Relaxed point defects in Zr4N5 (C2/m)

Each is one defect in a periodic cell, named by the atoms that it adds and removes. Nearby atoms may have rearranged, and its site needn't be the most stable one. Unless it was free, the lattice is the bulk crystal's, which may come from another functional.

One interstitial H atom (HN10Zr8), relaxed in r2SCAN with the lattice free:
19
Lattice="-5.3837 1.613 -0.0692 -5.3843 -4.8408 -0.0668 1.1482 -1.6159 6.8846" pbc="T T T"
N -5.357 -1.591 -0.066
Zr -6.843 0.021 0.615
Zr -6.818 -3.2 0.733
N -8.334 -1.588 1.203
N -2.969 0.018 1.251
Zr -9.666 -3.189 2.018
Zr -4.27 -1.613 2.087
N -5.696 -3.204 2.544
N -5.795 0.011 2.596
H -1.38 -1.637 3.028
N -3.901 -4.806 4.192
N -3.883 -1.593 4.183
Zr -5.297 -3.213 4.624
Zr 0.17 -1.581 4.814
N -6.636 -4.819 5.499
N -1.262 -3.207 5.556
Zr -2.785 -4.819 6.023
Zr -2.773 -1.597 6.023
N -9.591 -4.82 6.741

One interstitial F atom (FN40Zr32), relaxed in r2SCAN with the lattice free:
73
Lattice="4.417 6.4497 -6.8931 -8.834 0 13.7863 10.8176 0 -0.116" pbc="T T T"
Zr 8.405 6.436 -6.174
N 12.283 6.446 -5.692
Zr 10.973 4.832 -4.795
Zr 5.567 6.437 -4.763
N 4.137 4.832 -4.352
N 5.733 3.218 -2.657
N 11.127 4.832 -2.704
N 5.733 6.446 -2.657
Zr 9.698 3.225 -2.299
Zr 4.297 4.832 -2.261
Zr 9.698 6.44 -2.299
N 8.363 1.618 -1.389
N 2.985 3.221 -1.361
N 8.401 4.832 -1.391
N 2.985 6.443 -1.361
Zr 6.851 3.231 -0.876
Zr 6.851 6.433 -0.876
Zr 1.442 1.605 -0.83
Zr 1.461 4.832 -0.834
N 5.428 1.613 -0.076
N 5.431 4.832 -0.092
N 0.022 3.216 -0.036
N 0.022 6.449 -0.036
Zr 9.405 1.61 0.676
Zr 4.038 3.23 0.723
Zr 9.433 4.832 0.678
Zr 4.038 6.434 0.723
N 2.477 1.605 1.241
N 7.879 3.211 1.186
N 2.52 4.832 1.221
Zr 6.562 1.604 2.1
Zr 1.207 3.205 2.145
Zr 6.683 4.832 2.229
N -0.079 4.832 2.419
N 5.122 0 2.499
N -0.264 1.615 2.543
N 5.161 3.236 2.481
N 5.161 6.428 2.481
F -2.198 4.832 3.607
N 6.689 1.621 4.195
N 1.272 3.238 4.25
N 6.432 4.832 4.322
N 1.272 6.427 4.25
Zr -0.223 4.832 4.527
Zr -0.128 1.598 4.64
Zr 5.199 3.198 4.584
N 3.946 1.597 5.504
N 3.889 4.832 5.523
N -1.424 3.18 5.586
Zr 2.39 3.227 6.023
Zr -2.98 4.832 5.98
Zr 2.39 6.438 6.023
Zr -2.975 1.609 6.064
N 1.011 1.602 6.817
N 1 4.832 6.826
N -4.401 3.22 6.878
N -4.401 6.444 6.878
Zr 4.988 1.604 7.569
Zr -0.429 3.229 7.612
Zr 4.979 4.832 7.558
N 3.462 0.003 8.079
N -1.94 1.609 8.134
N 3.449 3.218 8.095
N -1.977 4.832 8.112
Zr -3.21 0.009 9.038
Zr 2.145 1.61 8.993
Zr -3.267 3.228 9.023
N -4.681 1.599 9.436
N 0.705 3.214 9.392
N 2.272 1.594 11.088
Zr 0.782 0.017 11.478
Zr -4.545 1.616 11.533
N -5.841 0.035 12.479

One interstitial B atom (BN40Zr32), relaxed in r2SCAN with the lattice free:
73
Lattice="4.3348 6.4429 -6.881 -8.6696 0 13.762 10.7645 0 -0.0206" pbc="T T T"
Zr 10.872 4.817 -4.7
N 4.027 4.839 -4.275
N 5.678 3.216 -2.607
N 11.115 4.818 -2.618
Zr 9.678 3.233 -2.172
Zr 4.29 4.845 -2.169
N 8.358 4.809 -1.381
N 8.333 1.612 -1.345
N 2.956 3.234 -1.265
Zr 6.834 3.201 -0.84
Zr 1.45 4.851 -0.789
Zr 1.408 1.695 -0.664
N 5.36 1.607 0.006
N 0.002 3.239 0.004
N 5.401 4.837 -0.015
N 0.011 0.007 0.052
Zr 9.358 4.819 0.746
Zr 9.351 1.6 0.792
Zr 3.97 3.239 0.809
Zr 4.029 0.007 0.89
N 7.826 0.007 1.278
N 2.471 1.597 1.288
N 7.828 3.228 1.257
N 2.439 4.835 1.319
Zr 6.498 4.857 2.056
Zr 1.103 0.007 2.199
Zr 6.537 1.64 2.181
Zr 1.094 3.251 2.181
N 5.088 0.007 2.594
N -0.308 1.618 2.606
N 5.133 3.258 2.607
N -0.326 4.846 2.592
N 7.056 5.159 4.172
N 1.354 0.007 4.273
N 6.78 1.639 4.263
N 1.343 3.24 4.274
Zr 5.375 0.007 4.702
Zr -0.045 1.612 4.712
Zr 5.343 3.224 4.709
Zr -0.087 4.809 4.651
N 4.023 1.648 5.5
N 3.998 4.845 5.536
N -1.372 0.007 5.584
N -1.379 3.223 5.616
Zr 2.521 0.007 6.038
Zr 2.499 3.256 6.041
Zr -2.885 1.606 6.092
Zr -2.927 4.762 6.217
N -4.321 0.007 6.873
N 1.066 1.62 6.866
N -4.333 3.218 6.885
N 1.025 4.85 6.887
Zr 5.023 1.638 7.627
Zr -0.393 0.007 7.673
Zr -0.365 3.217 7.69
Zr 5.016 4.857 7.673
N 3.491 0.007 8.113
N 3.493 3.229 8.138
N -1.896 1.621 8.2
N -1.864 4.86 8.169
Zr 2.163 1.6 8.937
Zr -3.231 0.007 9.055
Zr -3.241 3.206 9.062
N 0.739 0.007 9.445
N -4.661 1.611 9.473
N 0.798 3.199 9.488
N 2.722 1.298 11.053
N -3.033 0.007 11.177
B 3.475 0.007 11.204
Zr 0.877 0.007 11.526
Zr -4.422 1.648 11.532
N -6.018 0.007 12.054
Zr -1.877 0.007 12.947

One interstitial Zn atom (N40ZnZr32), relaxed in r2SCAN with the lattice free:
73
Lattice="4.2621 6.4376 -6.829 -8.5241 0 13.6579 10.758 0 0.0899" pbc="T T T"
Zr 8.219 6.411 -6
Zr 10.757 4.827 -4.579
N 3.96 4.827 -4.249
N 5.627 3.207 -2.543
N 10.977 4.827 -2.461
Zr 4.189 4.827 -2.169
Zr 9.576 3.217 -2.079
N 2.91 3.205 -1.278
N 8.299 1.625 -1.151
N 8.247 4.827 -1.218
Zr 1.418 1.62 -0.816
Zr 1.359 4.827 -0.771
Zr 6.733 3.216 -0.748
N 0.005 0.002 0.014
N 5.325 4.827 0.038
N 5.34 1.603 0.057
N 10.711 3.208 0.06
Zr 3.896 3.198 0.799
Zr 9.267 1.617 0.924
Zr 9.252 4.827 0.882
N 2.381 1.597 1.26
N 2.401 4.827 1.311
N 7.779 0.023 1.425
N 7.716 3.223 1.374
N 7.716 6.432 1.374
Zr 1.003 3.228 2.116
Zr 1.003 6.427 2.116
Zr 1.102 0.01 2.167
Zr 6.42 1.627 2.251
Zr 6.452 4.827 2.273
N -0.401 4.827 2.498
N -0.329 1.593 2.608
N 5.027 0.019 2.662
N 4.871 3.303 2.744
N 4.871 6.352 2.744
Zr 3.178 4.827 3.497
N 1.587 3.271 4.183
N 1.587 6.384 4.183
N 1.365 0.01 4.286
N 6.745 1.589 4.327
N 6.797 4.827 4.344
Zn -0.25 4.827 4.48
Zr 0.063 1.73 4.673
Zr 5.314 0 4.75
Zr 5.402 3.201 4.851
N -1.352 0.012 5.551
N -1.318 3.212 5.574
N 4.04 4.827 5.638
N 4.037 1.592 5.678
Zr -2.844 1.598 6.013
Zr -2.769 4.827 6
Zr 2.471 0.001 6.081
Zr 2.494 3.235 6.131
Zr 2.494 6.42 6.131
N -4.257 3.215 6.843
N 6.449 0.009 6.889
N 1.078 1.614 6.886
N 1.165 4.827 7.045
Zr -0.366 0.019 7.628
Zr -0.305 3.244 7.658
Zr 5.043 4.827 7.706
Zr 5.005 1.6 7.753
N -1.882 1.62 8.089
N -1.857 4.827 8.111
N 3.517 3.194 8.254
Zr -3.16 3.207 8.996
Zr 2.158 1.59 9.08
N -4.591 1.624 9.437
N 0.765 3.198 9.491
N 2.483 1.628 11.156
Zr -4.199 1.487 11.502
Zr 1.14 0.016 11.68
N -5.58 0.005 12.403

One interstitial O atom (N40OZr32), relaxed in r2SCAN with the lattice free:
73
Lattice="4.4363 6.4544 -6.9074 -8.8727 -0.0001 13.8149 10.8171 0 -0.1466" pbc="T T T"
Zr 8.447 6.433 -6.228
N 12.307 6.45 -5.754
Zr 10.998 4.839 -4.85
Zr 5.597 6.447 -4.789
N 4.162 4.839 -4.395
N 5.711 3.214 -2.699
N 11.138 4.839 -2.741
Zr 9.704 3.239 -2.33
Zr 4.288 4.839 -2.294
Zr 9.704 6.439 -2.33
N 8.373 1.609 -1.461
N 2.985 3.22 -1.388
N 8.405 4.839 -1.437
Zr 1.45 1.61 -0.862
Zr 6.875 3.237 -0.925
Zr 6.875 6.441 -0.925
Zr 1.453 4.839 -0.838
N 10.833 3.225 -0.209
N 5.425 4.839 -0.17
N 10.833 6.454 -0.209
N 5.421 1.597 -0.129
Zr 9.411 1.606 0.612
Zr 4.068 3.237 0.677
Zr 4.068 6.441 0.677
Zr 9.397 4.839 0.794
N 7.847 3.148 1.062
N 2.504 1.593 1.201
N 2.591 4.839 1.176
Zr 6.567 1.598 2.057
Zr 1.278 3.19 2.142
Zr 6.755 4.839 2.222
N 0.105 4.839 2.308
N 5.19 3.243 2.441
N 5.19 6.435 2.441
N 5.129 0.004 2.463
N -0.248 1.64 2.503
O 8.674 4.839 2.956
N 1.275 0.01 4.208
N 6.685 1.628 4.156
N 1.218 3.254 4.234
N 1.218 6.424 4.234
Zr -0.442 4.839 4.341
N 6.488 4.839 4.313
Zr 5.203 3.21 4.537
Zr -0.152 1.617 4.605
N 3.937 1.615 5.447
N -1.451 0.003 5.52
N -1.477 3.215 5.535
N 3.892 4.839 5.475
Zr -2.986 1.614 6.046
Zr 2.36 3.247 5.967
Zr 2.36 6.431 5.967
Zr -3.026 4.839 6.056
N 0.985 1.627 6.778
N -4.421 3.217 6.888
N 1.019 4.839 6.866
Zr 4.975 1.618 7.52
Zr 4.953 4.839 7.531
Zr -0.425 3.245 7.587
N 3.41 0.075 7.97
N -1.933 1.631 8.108
N 3.434 3.228 8.061
N -1.982 4.839 8.119
Zr -3.159 0.033 9.049
Zr 2.13 1.625 8.964
Zr -3.275 3.231 9.026
N -4.685 1.583 9.411
N 0.693 3.22 9.37
N 2.249 1.595 11.064
Zr 0.767 0.014 11.445
Zr -4.588 1.607 11.513
N -5.914 0.008 12.442
N -8.858 0.007 13.795

One interstitial Al atom (AlN40Zr32), relaxed in r2SCAN with the lattice free:
73
Lattice="4.2579 6.4289 -6.7985 -8.5269 0.0098 13.5992 10.7582 -0.0093 0.0877" pbc="T T T"
Zr 8.203 6.389 -5.993
N 12.027 6.371 -5.445
Zr 5.349 6.398 -4.67
Zr 10.642 4.725 -4.584
N 3.932 4.79 -4.227
N 9.293 6.387 -4.185
N 5.829 3.099 -2.662
N 5.645 6.4 -2.565
N 11.032 4.815 -2.525
Zr 4.275 4.748 -2.154
Zr 9.597 6.381 -2.075
Zr 9.685 3.19 -1.997
N 2.96 3.166 -1.319
N 2.915 6.381 -1.311
N 8.285 1.557 -1.228
N 8.302 4.809 -1.18
Zr 1.447 1.576 -0.817
Zr 1.404 4.785 -0.818
Zr 6.744 6.396 -0.768
Zr 6.792 3.187 -0.722
N 5.362 1.564 0.028
N -0.016 3.196 0.022
N 5.333 4.785 0.032
N 10.713 6.385 0.044
Zr 9.313 1.581 0.836
Zr 3.947 3.161 0.814
Zr 3.846 6.358 0.796
Zr 9.291 4.821 0.916
N 2.395 4.783 1.23
N 2.421 1.579 1.264
N 7.782 3.199 1.377
N 7.732 6.396 1.365
Zr 1.101 3.233 2.129
Zr 6.487 1.558 2.233
Zr 6.4 4.819 2.207
Al 0.93 6.413 2.151
N -0.304 1.593 2.547
N -0.222 4.898 2.533
N 5.041 3.163 2.615
N 1.378 3.188 4.234
N 6.745 1.568 4.305
N 6.755 4.765 4.279
Zr -0.058 1.573 4.622
Zr 0.02 4.834 4.623
Zr 5.337 3.172 4.724
Zr 5.416 6.385 4.802
N -1.347 3.198 5.484
N -1.31 6.403 5.481
N 4.01 1.57 5.585
N 4.037 4.762 5.615
Zr -2.888 1.548 6.029
Zr 2.484 3.169 6.029
Zr -2.842 4.796 5.96
Zr 2.511 6.38 6.065
N 1.054 1.566 6.821
N 1.067 4.795 6.793
N 6.444 3.177 6.851
N 6.472 6.39 6.899
Zr -0.348 3.2 7.563
Zr 5.002 1.561 7.688
Zr 4.989 4.775 7.701
N -1.876 4.808 8.039
N -1.947 1.471 8.123
N 3.474 3.171 8.164
Zr -3.251 3.187 8.843
Zr 2.174 1.568 9.019
N -4.564 1.492 9.319
N 0.591 0.036 9.511
N 0.572 3.098 9.512
Zr -1.05 1.57 10.222
N -2.68 0.062 10.873
N 2.544 1.577 11.092
Zr -4.285 1.571 11.385
